Relaxed structures from a DFT study of HfI4 adsorbed on dried amorphous SiO2, with strained, exposed Si and 1.4 free OH per nm²

They can include metastable forms and reference structures, such as a clean host or a free molecule. Learned potentials proposed many of the starting structures, and made any amorphous part.

A slab (H8HfI4O58Si29), relaxed in r2SCAN+rVV10 with the first 34 atoms held:
100
Lattice="12.0481 0 0 -0.1842 12.0409 0 0 0 31" pbc="T T F"
H 6.495 8.504 5
H 1.397 2.37 5.221
H 5.891 4.253 5.189
H 11.44 11.547 5.236
O 0.269 11.591 5.618
O 0.771 2.226 5.933
O 8.161 3.645 6.092
H 10.633 4.226 6.212
Si 6.606 3.958 6.436
Si 6.571 8.685 6.449
Si 0.771 0.764 6.654
O 7.192 10.182 6.744
H 2.94 4.14 6.884
Si 9.444 3.98 7.027
O 5.941 2.668 7.147
O 7.549 7.546 7.092
O 5.076 8.57 7.086
O 2.237 0.405 7.21
O 6.488 5.182 7.481
O 9.145 0.083 7.704
O 11.695 0.874 7.784
O 9.067 5.368 7.81
O 3.884 10.753 7.875
O 9.703 2.679 7.951
Si 7.654 6.183 7.968
Si 7.948 10.878 8
Si 3.326 0.06 8.346
Si 10.2 1.178 8.301
Si 4.285 9.267 8.312
O 8.806 9.659 8.647
O 2.967 8.441 8.835
O 6.863 11.426 9.101
O 5.329 9.28 9.562
O 2.308 11.819 9.685
Si 2.969 4.292 8.355
O 3.053 5.885 8.53
Si 5.338 2.51 8.636
O 4.485 1.143 8.652
O 4.327 3.699 9.003
O 1.734 3.634 9.199
O 7.4 6.396 9.558
Si 2.856 7.045 9.607
O 6.582 2.667 9.66
O 10.468 1.074 9.868
O 1.399 6.818 10.284
Si 9.115 9.531 10.277
O 9.173 3.248 10.539
O 4.093 7.128 10.665
O 10.53 10.165 10.73
Si 7.074 11.626 10.68
O 8.117 0.941 10.826
Si 7.737 2.517 10.756
Si 1.362 3.322 10.761
O 9.017 7.998 10.787
Si 10.453 2.29 10.924
O 11.806 3.152 10.885
Si 7.739 7.017 11.012
Si 5.048 8.423 10.957
O 7.957 10.339 11.082
Si 2.031 0.298 11.161
O 2.096 1.938 11.225
O 6.454 7.867 11.525
O 0.314 11.919 11.494
O 5.801 11.932 11.645
O 1.77 4.637 11.659
Si 1.205 6.177 11.765
O 4.324 9.393 12.018
Si 11.349 10.758 12.01
O 7.255 2.952 12.21
O 8.075 5.915 12.167
O 2.826 11.64 12.249
O 10.194 1.579 12.331
O 11.746 6.125 12.369
O 0.244 9.558 12.551
O 1.944 7.312 12.695
Si 3.618 10.448 13.025
Si 9.348 0.502 13.246
O 10.275 11.316 13.154
Si 6.272 0.078 13.28
O 7.706 11.706 13.303
Si 1.219 8.595 13.427
I 4.577 5.021 13.607
Si 8.351 5.632 13.743
Si 7.569 2.615 13.768
O 2.486 9.571 13.873
O 4.851 11.195 13.858
O 6.28 1.566 14.004
Si 11.451 6.367 13.972
O 9.828 6.189 14.122
O 8.842 1.71 14.277
O 7.944 4.143 14.272
O 0.103 7.816 14.383
O 7.334 6.602 14.665
O 0.053 5.205 14.883
H 7.674 7.489 14.875
H 0.863 5.409 15.367
Hf 5.381 6.386 15.805
I 6.09 9.009 16.301
I 2.859 6.762 16.792
I 6.407 4.709 17.61

A slab (H8HfI4O58Si29), relaxed in r2SCAN+rVV10 with the first 34 atoms held:
100
Lattice="12.0481 0 0 -0.1842 12.0409 0 0 0 31" pbc="T T F"
H 6.495 8.504 5
H 1.397 2.37 5.221
H 5.891 4.253 5.189
H 11.44 11.547 5.236
O 0.269 11.591 5.618
O 0.771 2.226 5.933
O 8.161 3.645 6.092
H 10.633 4.226 6.212
Si 6.606 3.958 6.436
Si 6.571 8.685 6.449
Si 0.771 0.764 6.654
O 7.192 10.182 6.744
H 2.94 4.14 6.884
Si 9.444 3.98 7.027
O 5.941 2.668 7.147
O 7.549 7.546 7.092
O 5.076 8.57 7.086
O 2.237 0.405 7.21
O 6.488 5.182 7.481
O 9.145 0.083 7.704
O 11.695 0.874 7.784
O 9.067 5.368 7.81
O 3.884 10.753 7.875
O 9.703 2.679 7.951
Si 7.654 6.183 7.968
Si 7.948 10.878 8
Si 3.326 0.06 8.346
Si 10.2 1.178 8.301
Si 4.285 9.267 8.312
O 8.806 9.659 8.647
O 2.967 8.441 8.835
O 6.863 11.426 9.101
O 5.329 9.28 9.562
O 2.308 11.819 9.685
Si 2.973 4.293 8.354
O 3.061 5.885 8.523
Si 5.339 2.508 8.636
O 4.485 1.142 8.651
O 4.329 3.698 9.004
O 1.737 3.635 9.197
O 7.397 6.398 9.557
Si 2.86 7.042 9.604
O 6.586 2.659 9.656
O 10.466 1.074 9.868
O 1.402 6.805 10.276
Si 9.115 9.53 10.276
O 9.172 3.247 10.539
O 4.096 7.126 10.662
O 10.532 10.162 10.729
Si 7.073 11.625 10.68
O 8.118 0.941 10.837
Si 7.737 2.517 10.757
Si 1.366 3.321 10.758
O 9.016 7.997 10.786
Si 10.455 2.293 10.921
O 11.808 3.155 10.884
Si 7.736 7.019 11.01
Si 5.046 8.423 10.957
O 7.959 10.34 11.082
Si 2.029 0.296 11.16
O 2.093 1.936 11.224
O 6.454 7.873 11.524
O 0.312 11.916 11.494
O 5.798 11.931 11.642
O 1.777 4.631 11.661
Si 1.214 6.173 11.763
O 4.319 9.392 12.016
Si 11.346 10.756 12.012
O 7.247 2.961 12.205
O 8.07 5.914 12.161
O 2.822 11.638 12.249
O 10.203 1.59 12.335
O 11.752 6.111 12.363
O 0.233 9.558 12.566
O 1.943 7.32 12.68
Si 3.613 10.445 13.025
O 10.267 11.322 13.147
Si 9.34 0.508 13.236
Si 6.265 0.078 13.279
O 7.701 11.711 13.302
Si 1.216 8.588 13.429
I 4.568 5.072 13.691
Si 8.334 5.64 13.741
Si 7.554 2.623 13.764
O 2.48 9.569 13.872
O 4.846 11.195 13.856
O 6.272 1.569 13.998
Si 11.447 6.359 13.963
O 9.825 6.172 14.116
O 8.836 1.721 14.267
O 7.938 4.147 14.273
O 0.102 7.795 14.376
O 7.345 6.628 14.661
O 0.131 5.264 14.899
H 7.709 7.507 14.875
H 11.786 4.396 15.006
Hf 5.402 6.487 15.859
I 6.264 9.089 16.293
I 2.94 6.96 16.845
I 6.44 4.81 17.665

A slab (H8HfI4O58Si29), relaxed in r2SCAN+rVV10 with the first 34 atoms held:
100
Lattice="12.0481 0 0 -0.1842 12.0409 0 0 0 31" pbc="T T F"
H 6.495 8.504 5
H 1.397 2.37 5.221
H 5.891 4.253 5.189
H 11.44 11.547 5.236
O 0.269 11.591 5.618
O 0.771 2.226 5.933
O 8.161 3.645 6.092
H 10.633 4.226 6.212
Si 6.606 3.958 6.436
Si 6.571 8.685 6.449
Si 0.771 0.764 6.654
O 7.192 10.182 6.744
H 2.94 4.14 6.884
Si 9.444 3.98 7.027
O 5.941 2.668 7.147
O 7.549 7.546 7.092
O 5.076 8.57 7.086
O 2.237 0.405 7.21
O 6.488 5.182 7.481
O 9.145 0.083 7.704
O 11.695 0.874 7.784
O 9.067 5.368 7.81
O 3.884 10.753 7.875
O 9.703 2.679 7.951
Si 7.654 6.183 7.968
Si 7.948 10.878 8
Si 3.326 0.06 8.346
Si 10.2 1.178 8.301
Si 4.285 9.267 8.312
O 8.806 9.659 8.647
O 2.967 8.441 8.835
O 6.863 11.426 9.101
O 5.329 9.28 9.562
O 2.308 11.819 9.685
Si 2.979 4.293 8.354
O 3.076 5.885 8.519
Si 5.34 2.504 8.633
O 4.486 1.14 8.65
O 4.334 3.695 9.007
O 1.743 3.64 9.199
O 6.595 2.639 9.642
O 7.393 6.403 9.553
Si 2.865 7.039 9.6
O 10.454 1.07 9.87
O 1.404 6.798 10.262
Si 9.113 9.528 10.276
O 9.168 3.242 10.543
O 4.097 7.12 10.666
O 10.53 10.162 10.728
Si 7.067 11.621 10.682
Si 7.729 2.522 10.761
Si 1.367 3.319 10.758
O 9.014 7.997 10.784
O 8.104 0.941 10.88
Si 10.453 2.293 10.921
O 11.809 3.151 10.873
Si 7.739 7.009 11.012
Si 5.049 8.419 10.956
O 7.959 10.342 11.085
Si 2.029 0.292 11.162
O 2.097 1.932 11.218
O 6.455 7.871 11.525
O 0.312 11.908 11.496
O 5.786 11.91 11.643
O 1.772 4.63 11.664
Si 1.201 6.171 11.747
O 4.313 9.383 12.015
Si 11.333 10.76 12.014
O 8.072 5.901 12.147
O 7.206 2.998 12.187
O 10.211 1.591 12.335
O 11.734 6.125 12.329
O 2.825 11.633 12.252
O 0.21 9.557 12.582
O 1.936 7.314 12.668
Si 3.606 10.432 13.026
O 10.244 11.328 13.139
Si 9.318 0.522 13.223
Si 6.254 0.073 13.276
O 7.686 11.703 13.327
Si 1.199 8.575 13.421
Si 7.517 2.658 13.746
Si 8.262 5.691 13.765
Si 11.414 6.34 13.932
O 2.469 9.554 13.871
O 4.85 11.166 13.868
O 6.244 1.576 13.964
O 9.809 6.135 14.106
O 8.801 1.751 14.231
O 7.845 4.175 14.28
I 4.095 4.819 14.421
O 0.102 7.761 14.372
H 7.335 7.59 14.507
O 7.254 6.639 14.603
I 0.887 1.742 14.818
O 0.119 5.211 14.83
H 11.746 4.344 14.87
Hf 2.718 3.265 16.083
I 4.433 1.552 17.172
I 1.663 4.65 18.094

A slab (H8HfI4O58Si29), relaxed in r2SCAN+rVV10 with the first 34 atoms held:
100
Lattice="12.0481 0 0 -0.1842 12.0409 0 0 0 31" pbc="T T F"
H 6.495 8.504 5
H 1.397 2.37 5.221
H 5.891 4.253 5.189
H 11.44 11.547 5.236
O 0.269 11.591 5.618
O 0.771 2.226 5.933
O 8.161 3.645 6.092
H 10.633 4.226 6.212
Si 6.606 3.958 6.436
Si 6.571 8.685 6.449
Si 0.771 0.764 6.654
O 7.192 10.182 6.744
H 2.94 4.14 6.884
Si 9.444 3.98 7.027
O 5.941 2.668 7.147
O 7.549 7.546 7.092
O 5.076 8.57 7.086
O 2.237 0.405 7.21
O 6.488 5.182 7.481
O 9.145 0.083 7.704
O 11.695 0.874 7.784
O 9.067 5.368 7.81
O 3.884 10.753 7.875
O 9.703 2.679 7.951
Si 7.654 6.183 7.968
Si 7.948 10.878 8
Si 3.326 0.06 8.346
Si 10.2 1.178 8.301
Si 4.285 9.267 8.312
O 8.806 9.659 8.647
O 2.967 8.441 8.835
O 6.863 11.426 9.101
O 5.329 9.28 9.562
O 2.308 11.819 9.685
Si 2.917 4.276 8.374
Si 5.333 2.526 8.636
O 2.999 5.869 8.569
O 4.497 1.14 8.662
O 4.284 3.682 9.004
O 1.684 3.607 9.237
O 7.397 6.453 9.537
O 6.599 2.769 9.625
Si 2.861 7.05 9.637
O 10.431 1.038 9.893
Si 9.241 9.545 10.214
O 1.438 6.824 10.38
O 10.776 10.013 10.409
O 9.225 3.229 10.661
O 4.127 7.13 10.666
Si 7.168 11.65 10.664
O 8.051 1.036 10.81
Si 7.722 2.607 10.761
Si 1.35 3.264 10.811
O 9.061 8.046 10.765
Si 7.763 7.095 10.972
Si 5.061 8.441 10.956
Si 10.419 2.17 11.051
O 11.817 2.977 11.052
O 8.225 10.498 11.064
Si 2.097 0.286 11.175
O 2.16 1.916 11.251
O 6.495 7.963 11.497
O 0.381 11.869 11.464
O 1.768 4.578 11.699
Si 11.538 10.544 11.738
O 5.938 11.793 11.708
Si 1.24 6.125 11.839
O 4.328 9.385 12.03
O 8.09 5.987 12.086
O 7.17 3.122 12.16
O 0.496 9.392 12.249
O 2.899 11.649 12.27
O 11.769 6.102 12.41
O 10.074 1.445 12.489
O 2.037 7.175 12.819
O 10.333 10.911 12.783
Si 3.67 10.447 13.055
Si 6.337 0.1 13.314
Si 9.619 0.113 13.321
Si 1.298 8.533 13.38
O 7.822 11.862 13.499
Si 8.174 5.936 13.715
Si 7.249 2.946 13.758
O 6.158 1.647 13.851
O 2.516 9.558 13.878
O 4.926 11.177 13.893
Si 11.364 6.431 13.976
O 9.748 6.209 14.101
O 7.408 4.544 14.162
O 0.058 7.902 14.285
O 7.403 7.158 14.441
H 6.462 7.061 14.596
O 8.429 2.348 14.71
O 0.033 5.399 14.992
I 10.756 0.301 15.535
H 11.551 4.756 15.474
Hf 8.465 2.08 16.627
I 6.331 3.608 17.298
I 7.243 11.765 17.485
I 10.443 3.456 17.899
